Relaxed structures: Imma SiB3(010) on Fd-3m Ge(100)

2 cells of SiB3(010) on 6 of Ge(100), with [100] along [011]; the film is strained by −3.2% and −4.2% in the plane and +1.4% along its normal. The learned potential PET-MAD placed the film on the substrate, for up to three pairs of terminations. DFT then relaxed up to 6 Å on each side of the interface, with the rest of the substrate held and the rest of the film rigid, and the same atoms of each slab alone.

The interface (192 B, 96 Ge, 12 H and 64 Si atoms), relaxed in r2SCAN+rVV10:
364
Lattice="8.0016 0 0 0 12.0024 0 0 0 61.44" pbc="T T F"
H 1.194 2.016 6.784
H 2.812 2.007 6.789
H 5.195 2.016 6.784
H 6.813 2.007 6.789
H 1.194 6.016 6.784
H 2.812 6.008 6.789
H 5.195 6.016 6.784
H 6.813 6.008 6.789
H 1.194 10.017 6.784
H 2.812 10.009 6.789
H 5.195 10.017 6.784
H 6.813 10.009 6.789
Ge 0.005 2.009 7.728
Ge 4.006 2.009 7.728
Ge 0.005 6.01 7.728
Ge 4.006 6.01 7.728
Ge 0.005 10.011 7.728
Ge 4.006 10.011 7.728
Ge 0.003 0.008 9.105
Ge 4.004 0.008 9.105
Ge 0.003 4.009 9.105
Ge 4.004 4.009 9.105
Ge 0.003 8.01 9.105
Ge 4.004 8.01 9.105
Ge 2.004 0.005 10.514
Ge 6.004 0.005 10.514
Ge 2.004 4.005 10.514
Ge 6.004 4.005 10.514
Ge 2.004 8.006 10.514
Ge 6.004 8.006 10.514
Ge 2.001 2.004 11.935
Ge 6.002 2.004 11.935
Ge 2.001 6.005 11.935
Ge 6.002 6.005 11.935
Ge 2.001 10.006 11.935
Ge 6.002 10.006 11.935
Ge 0 2 13.352
Ge 4.001 2 13.352
Ge 0 6.001 13.352
Ge 4.001 6.001 13.352
Ge 0 10.002 13.352
Ge 4.001 10.002 13.352
Ge 0 0 14.767
Ge 4.001 0 14.767
Ge 0 4.001 14.767
Ge 4.001 4.001 14.767
Ge 0 8.002 14.767
Ge 4.001 8.002 14.767
Ge 2 0 16.181
Ge 6.001 0 16.181
Ge 2 4.001 16.181
Ge 6.001 4.001 16.181
Ge 2 8.002 16.181
Ge 6.001 8.002 16.181
Ge 2 2 17.596
Ge 6.001 2 17.596
Ge 2 6.001 17.596
Ge 6.001 6.001 17.596
Ge 2 10.002 17.596
Ge 6.001 10.002 17.596
Ge 0 2 19.01
Ge 4.001 2 19.01
Ge 0 6.001 19.01
Ge 4.001 6.001 19.01
Ge 0 10.002 19.01
Ge 4.001 10.002 19.01
Ge 0 0 20.425
Ge 4.001 0 20.425
Ge 0 4.001 20.425
Ge 4.001 4.001 20.425
Ge 0 8.002 20.425
Ge 4.001 8.002 20.425
Ge 2 0 21.839
Ge 6.001 0 21.839
Ge 2 4.001 21.839
Ge 6.001 4.001 21.839
Ge 2 8.002 21.839
Ge 6.001 8.002 21.839
Ge 2 2 23.254
Ge 6.001 2 23.254
Ge 2 6.001 23.254
Ge 6.001 6.001 23.254
Ge 2 10.002 23.254
Ge 6.001 10.002 23.254
Ge 7.983 5.908 24.603
Ge 7.992 10.122 24.642
Ge 7.972 2.048 24.671
Ge 4.03 5.975 24.727
Ge 4.014 9.979 24.656
Ge 4.042 2.037 24.772
Ge 7.715 7.999 25.773
Ge 3.975 8.023 26.125
Ge 4.082 11.923 26.127
Ge 0.103 0.11 26.159
Ge 0.058 3.998 26.158
Ge 4.047 4.047 26.294
Ge 1.694 7.922 27.04
Ge 6.023 8.133 27.585
Ge 6.126 11.81 27.584
Ge 2.143 11.979 27.581
Ge 2.001 4.035 27.699
Ge 6.146 4.309 27.683
Ge 1.371 9.854 28.347
Ge 1.148 6.135 28.57
Ge 5.641 6.299 29.255
Ge 6.988 9.818 29.341
Si 3.222 6.785 29.63
Ge 6.641 0.603 29.795
Si 2.674 0.779 29.767
Si 2.605 3.058 29.783
Ge 6.636 3.198 29.762
Si 2.859 9.087 29.912
Si 0.736 0.42 30.876
Si 4.597 3.427 30.851
Si 1.069 6.386 30.933
Si 4.826 9.479 30.937
B 3.797 0.409 31.465
B 5.54 0.459 31.493
B 1.581 3.37 31.475
B 7.833 3.404 31.461
B 5.55 6.41 31.463
B 1.695 9.402 31.539
B 7.891 9.421 31.501
B 3.752 6.438 31.563
B 4.644 1.833 32.034
B 0.656 2.004 32.047
B 0.733 4.778 31.97
B 4.667 5.029 32
B 4.729 7.823 32.028
B 0.758 8.027 31.99
B 0.747 10.803 31.983
B 4.726 11.064 32.02
B 3.253 1.308 32.926
B 6.085 1.37 32.908
B 2.084 2.473 32.928
B 7.253 2.536 32.906
B 2.118 4.308 32.911
B 7.289 4.348 32.858
B 3.285 5.493 32.945
B 6.121 5.498 32.852
B 6.147 7.307 32.875
B 7.304 8.485 32.862
B 2.129 10.335 32.943
B 7.298 10.346 32.861
B 3.295 11.492 32.91
B 6.133 11.54 32.893
B 3.31 7.359 32.97
B 2.131 8.51 32.977
B 4.671 1.782 33.825
B 0.655 2.063 33.829
B 0.694 4.804 33.78
B 4.725 5.033 33.792
B 4.755 7.781 33.827
B 0.689 8.051 33.825
B 0.692 10.806 33.794
B 4.725 11.049 33.803
B 3.791 0.407 34.336
B 5.623 0.438 34.329
B 1.587 3.416 34.332
B 7.76 3.444 34.317
B 5.654 6.405 34.311
B 7.766 9.419 34.308
B 3.83 6.42 34.352
B 1.578 9.425 34.351
Si 0.681 0.445 34.888
Si 4.691 3.396 34.885
Si 0.69 6.434 34.885
Si 4.724 9.403 34.883
Si 2.851 0.07 36.088
Si 6.557 0.065 36.089
Si 2.541 3.778 36.089
Si 6.835 3.778 36.086
Si 2.851 6.071 36.088
Si 6.557 6.067 36.089
Si 2.541 9.779 36.089
Si 6.835 9.779 36.086
Si 0.697 0.446 37.285
Si 4.694 3.402 37.281
Si 0.697 6.447 37.285
Si 4.694 9.403 37.281
B 3.801 0.41 37.841
B 5.612 0.415 37.844
B 1.593 3.439 37.84
B 7.784 3.435 37.844
B 3.801 6.411 37.841
B 5.612 6.416 37.844
B 1.593 9.44 37.84
B 7.784 9.436 37.844
B 4.706 1.78 38.34
B 0.686 2.07 38.341
B 4.706 7.782 38.34
B 0.686 8.071 38.341
B 0.695 4.813 38.389
B 4.697 5.035 38.389
B 0.695 10.815 38.389
B 4.697 11.037 38.389
B 3.283 1.343 39.248
B 2.112 2.503 39.247
B 3.283 7.344 39.248
B 2.112 8.504 39.247
B 6.116 1.338 39.258
B 7.279 2.507 39.257
B 2.115 4.339 39.273
B 7.283 4.343 39.285
B 3.279 5.507 39.274
B 6.112 5.504 39.285
B 6.116 7.34 39.258
B 7.279 8.509 39.257
B 2.115 10.34 39.273
B 7.283 10.345 39.285
B 3.279 11.509 39.274
B 6.112 11.506 39.285
B 4.699 1.811 40.144
B 0.695 2.037 40.143
B 4.699 7.812 40.144
B 0.695 8.038 40.143
B 0.707 4.78 40.192
B 4.688 5.069 40.191
B 0.707 10.781 40.192
B 4.688 11.071 40.191
B 3.784 0.431 40.688
B 5.594 0.437 40.694
B 1.611 3.416 40.69
B 7.802 3.41 40.691
B 3.784 6.433 40.688
B 5.594 6.438 40.694
B 1.611 9.417 40.69
B 7.802 9.411 40.691
Si 0.689 0.404 41.245
Si 4.701 3.447 41.248
Si 0.689 6.405 41.245
Si 4.701 9.448 41.248
Si 2.835 0.777 42.445
Si 6.542 0.777 42.448
Si 2.556 3.066 42.447
Si 6.852 3.07 42.446
Si 2.835 6.778 42.445
Si 6.542 6.778 42.448
Si 2.556 9.067 42.447
Si 6.852 9.071 42.446
Si 0.694 0.402 43.639
Si 4.698 3.446 43.644
Si 0.694 6.403 43.639
Si 4.698 9.447 43.644
B 3.783 0.434 44.203
B 5.593 0.438 44.199
B 1.611 3.415 44.203
B 7.801 3.411 44.2
B 3.783 6.436 44.203
B 5.593 6.439 44.199
B 1.611 9.416 44.203
B 7.801 9.412 44.2
B 4.696 1.813 44.747
B 0.697 2.035 44.748
B 0.705 4.781 44.699
B 4.687 5.071 44.699
B 4.696 7.814 44.747
B 0.697 8.036 44.748
B 0.705 10.782 44.699
B 4.687 11.072 44.699
B 3.282 1.343 45.643
B 6.116 1.338 45.632
B 2.112 2.504 45.643
B 7.28 2.507 45.633
B 2.115 4.339 45.616
B 7.283 4.343 45.607
B 3.279 5.508 45.616
B 6.112 5.504 45.606
B 3.282 7.344 45.643
B 6.116 7.339 45.632
B 2.112 8.505 45.643
B 7.28 8.508 45.633
B 2.115 10.34 45.616
B 7.283 10.345 45.607
B 3.279 11.509 45.616
B 6.112 11.505 45.606
B 0.687 2.069 46.549
B 0.698 4.812 46.503
B 4.696 5.037 46.502
B 0.687 8.07 46.549
B 0.698 10.813 46.503
B 4.696 11.038 46.502
B 4.708 1.779 46.551
B 4.708 7.78 46.551
B 5.612 0.415 47.048
B 7.785 3.432 47.047
B 5.612 6.416 47.048
B 7.785 9.433 47.047
B 3.801 0.409 47.05
B 1.594 3.438 47.053
B 3.801 6.41 47.05
B 1.594 9.439 47.053
Si 0.7 0.446 47.607
Si 4.69 3.404 47.603
Si 0.7 6.448 47.607
Si 4.69 9.405 47.603
Si 2.851 0.07 48.805
Si 6.557 0.065 48.806
Si 2.541 3.778 48.807
Si 6.835 3.778 48.804
Si 2.851 6.071 48.805
Si 6.557 6.067 48.806
Si 2.541 9.779 48.807
Si 6.835 9.779 48.804
Si 0.673 0.445 49.999
Si 4.72 3.4 49.997
Si 0.673 6.447 49.999
Si 4.72 9.401 49.997
B 3.856 0.41 50.502
B 1.53 3.439 50.499
B 3.856 6.411 50.502
B 1.53 9.44 50.499
B 5.647 0.402 50.592
B 7.741 3.444 50.595
B 5.647 6.403 50.592
B 7.741 9.445 50.595
B 4.727 1.782 51.052
B 0.661 2.065 51.052
B 0.666 4.821 51.104
B 4.718 5.027 51.104
B 4.727 7.783 51.052
B 0.661 8.066 51.052
B 0.666 10.822 51.104
B 4.718 11.028 51.104
B 3.267 1.334 51.85
B 2.12 2.517 51.848
B 3.267 7.335 51.85
B 2.12 8.518 51.848
B 2.119 4.326 51.88
B 3.266 5.524 51.881
B 2.119 10.327 51.88
B 3.266 11.525 51.881
B 6.092 1.337 52.038
B 7.299 2.503 52.04
B 6.092 7.338 52.038
B 7.299 8.505 52.04
B 7.306 4.357 52.087
B 6.08 5.486 52.085
B 7.306 10.358 52.087
B 6.08 11.487 52.085
B 4.6 1.81 52.877
B 0.79 2.034 52.876
B 0.806 4.79 52.925
B 4.578 5.058 52.924
B 4.6 7.811 52.877
B 0.79 8.035 52.876
B 0.806 10.791 52.925
B 4.578 11.059 52.924
B 3.601 0.446 53.353
B 1.785 3.401 53.353
B 3.601 6.447 53.353
B 1.785 9.402 53.353
B 5.526 0.425 53.479
B 7.862 3.417 53.479
B 5.526 6.426 53.479
B 7.862 9.418 53.479
Si 1.45 0.409 53.83
Si 3.941 3.435 53.825
Si 1.45 6.411 53.83
Si 3.941 9.437 53.825
Si 7.149 0.83 54.746
Si 6.239 3.019 54.748
Si 7.149 6.832 54.746
Si 6.239 9.02 54.748

The strained slab of Imma SiB3(010) alone (192 B and 64 Si atoms), relaxed in r2SCAN+rVV10:
256
Lattice="8.0016 0 0 0 12.0024 0 0 0 38.4" pbc="T T F"
Si 2.32 6.443 6.598
Si 3.284 4.286 7.023
Si 3.211 8.609 7.023
Si 1.935 1.116 7.375
Si 7.818 0.406 7.777
Si 5.399 3.458 7.796
Si 0.088 6.446 7.821
Si 5.354 9.444 7.772
B 1.556 3.472 8.243
B 1.548 9.353 8.234
B 3.812 0.546 8.288
B 3.784 6.467 8.284
B 5.732 0.495 8.385
B 7.584 3.455 8.387
B 5.774 6.458 8.379
B 7.566 9.398 8.365
B 0.594 10.785 8.712
B 4.744 11.094 8.733
B 0.622 2.068 8.83
B 0.548 4.831 8.826
B 4.745 5.076 8.816
B 4.752 7.846 8.848
B 4.788 1.884 8.851
B 0.553 8.04 8.87
B 2.064 10.379 9.616
B 3.281 11.527 9.638
B 3.311 1.42 9.714
B 2.096 2.561 9.729
B 2.055 4.395 9.682
B 3.262 5.538 9.703
B 3.258 7.367 9.721
B 2.046 8.513 9.699
B 6.089 5.527 9.841
B 7.249 10.367 9.792
B 6.082 11.537 9.802
B 6.106 1.356 9.861
B 7.268 2.519 9.858
B 7.242 4.342 9.853
B 6.091 7.357 9.86
B 7.235 8.543 9.867
B 0.682 4.841 10.648
B 0.697 10.851 10.592
B 4.643 11.063 10.611
B 4.676 1.82 10.699
B 0.726 2.089 10.69
B 4.633 5.061 10.651
B 4.637 7.813 10.679
B 0.678 8.105 10.687
B 3.74 0.44 11.14
B 1.61 9.481 11.128
B 5.537 0.43 11.218
B 7.823 3.443 11.237
B 1.611 3.476 11.164
B 3.728 6.445 11.165
B 5.525 6.442 11.233
B 7.805 9.483 11.213
Si 0.718 0.461 11.727
Si 0.699 6.487 11.742
Si 4.63 9.435 11.726
Si 4.64 3.433 11.751
Si 2.828 0.102 12.941
Si 6.534 0.098 12.942
Si 2.518 3.81 12.942
Si 6.812 3.81 12.939
Si 2.828 6.103 12.941
Si 6.534 6.099 12.942
Si 2.518 9.811 12.942
Si 6.812 9.811 12.939
Si 0.674 0.478 14.138
Si 4.671 3.434 14.133
Si 0.674 6.479 14.138
Si 4.671 9.435 14.133
B 3.777 0.442 14.694
B 5.589 0.447 14.697
B 1.569 3.471 14.693
B 7.761 3.467 14.697
B 3.777 6.444 14.694
B 5.589 6.448 14.697
B 1.569 9.472 14.693
B 7.761 9.468 14.697
B 4.683 1.812 15.193
B 0.663 2.102 15.193
B 0.672 4.845 15.241
B 4.674 5.068 15.242
B 4.683 7.814 15.193
B 0.663 8.103 15.193
B 0.672 10.847 15.241
B 4.674 11.069 15.242
B 3.259 1.375 16.101
B 6.093 1.371 16.11
B 2.088 2.535 16.1
B 7.256 2.539 16.11
B 2.092 4.371 16.126
B 7.259 4.376 16.137
B 3.256 5.54 16.127
B 6.089 5.536 16.137
B 3.259 7.376 16.101
B 6.093 7.372 16.11
B 2.088 8.536 16.1
B 7.256 8.541 16.11
B 2.092 10.372 16.126
B 7.259 10.377 16.137
B 3.256 11.541 16.127
B 6.089 11.538 16.137
B 4.675 1.843 16.997
B 0.672 2.069 16.996
B 0.684 4.812 17.045
B 4.664 5.101 17.044
B 4.675 7.844 16.997
B 0.672 8.07 16.996
B 0.684 10.813 17.045
B 4.664 11.103 17.044
B 3.761 0.464 17.541
B 5.571 0.469 17.547
B 1.588 3.448 17.542
B 7.778 3.442 17.544
B 3.761 6.465 17.541
B 5.571 6.471 17.547
B 1.588 9.449 17.542
B 7.778 9.443 17.544
Si 0.666 0.436 18.097
Si 4.678 3.479 18.101
Si 0.666 6.437 18.097
Si 4.678 9.48 18.101
Si 2.811 0.809 19.298
Si 6.518 0.809 19.301
Si 2.533 3.098 19.3
Si 6.829 3.102 19.299
Si 2.811 6.81 19.298
Si 6.518 6.81 19.301
Si 2.533 9.099 19.3
Si 6.829 9.103 19.299
Si 0.67 0.434 20.492
Si 4.675 3.478 20.496
Si 0.67 6.435 20.492
Si 4.675 9.48 20.496
B 3.76 0.466 21.056
B 5.57 0.47 21.052
B 1.588 3.447 21.056
B 7.778 3.443 21.053
B 3.76 6.468 21.056
B 5.57 6.471 21.052
B 1.588 9.449 21.056
B 7.778 9.444 21.053
B 4.673 1.845 21.6
B 0.673 2.067 21.601
B 0.682 4.813 21.551
B 4.664 5.103 21.552
B 4.673 7.846 21.6
B 0.673 8.068 21.601
B 0.682 10.814 21.551
B 4.664 11.104 21.552
B 3.259 1.375 22.496
B 6.093 1.37 22.485
B 2.088 2.536 22.496
B 7.257 2.539 22.486
B 2.092 4.371 22.469
B 7.26 4.376 22.46
B 3.255 5.54 22.469
B 6.089 5.536 22.459
B 3.259 7.376 22.496
B 6.093 7.371 22.485
B 2.088 8.537 22.496
B 7.257 8.54 22.486
B 2.092 10.372 22.469
B 7.26 10.377 22.46
B 3.255 11.541 22.469
B 6.089 11.537 22.459
B 4.684 1.811 23.404
B 0.663 2.101 23.402
B 0.674 4.844 23.356
B 4.673 5.069 23.354
B 4.684 7.812 23.404
B 0.663 8.102 23.402
B 0.674 10.845 23.356
B 4.673 11.07 23.354
B 3.778 0.441 23.903
B 5.588 0.447 23.901
B 1.57 3.47 23.905
B 7.761 3.464 23.9
B 3.778 6.442 23.903
B 5.588 6.448 23.901
B 1.57 9.471 23.905
B 7.761 9.465 23.9
Si 0.677 0.479 24.459
Si 4.666 3.436 24.456
Si 0.677 6.48 24.459
Si 4.666 9.437 24.456
Si 2.828 0.102 25.658
Si 6.534 0.098 25.659
Si 2.518 3.81 25.659
Si 6.812 3.81 25.656
Si 2.828 6.103 25.658
Si 6.534 6.099 25.659
Si 2.518 9.811 25.659
Si 6.812 9.811 25.656
Si 4.697 3.432 26.85
Si 4.697 9.433 26.85
Si 0.649 0.477 26.852
Si 0.649 6.479 26.852
B 3.832 0.442 27.355
B 5.624 0.434 27.445
B 1.507 3.471 27.352
B 7.718 3.476 27.448
B 3.832 6.443 27.355
B 5.624 6.435 27.445
B 1.507 9.472 27.352
B 7.718 9.477 27.448
B 4.704 1.814 27.904
B 0.638 2.097 27.904
B 4.704 7.815 27.904
B 0.638 8.098 27.904
B 0.643 4.853 27.956
B 4.694 5.059 27.956
B 0.643 10.854 27.956
B 4.694 11.06 27.956
B 3.244 1.366 28.703
B 2.096 2.549 28.701
B 2.096 4.358 28.733
B 3.243 5.556 28.734
B 3.244 7.368 28.703
B 2.096 8.55 28.701
B 2.096 10.359 28.733
B 3.243 11.557 28.734
B 6.069 1.369 28.891
B 7.275 2.536 28.893
B 7.283 4.389 28.939
B 6.056 5.518 28.938
B 6.069 7.37 28.891
B 7.275 8.537 28.893
B 7.283 10.39 28.939
B 6.056 11.519 28.938
B 4.577 1.842 29.73
B 0.767 2.066 29.729
B 4.577 7.844 29.73
B 0.767 8.067 29.729
B 0.782 4.822 29.778
B 4.555 5.09 29.777
B 0.782 10.823 29.778
B 4.555 11.091 29.777
B 3.577 0.478 30.206
B 1.762 3.433 30.206
B 3.577 6.479 30.206
B 1.762 9.435 30.206
B 5.503 0.457 30.332
B 7.839 3.449 30.331
B 5.503 6.458 30.332
B 7.839 9.45 30.331
Si 1.427 0.442 30.683
Si 3.918 3.467 30.677
Si 1.427 6.443 30.683
Si 3.918 9.469 30.677
Si 7.125 0.862 31.598
Si 6.216 3.051 31.601
Si 7.125 6.864 31.598
Si 6.216 9.052 31.601
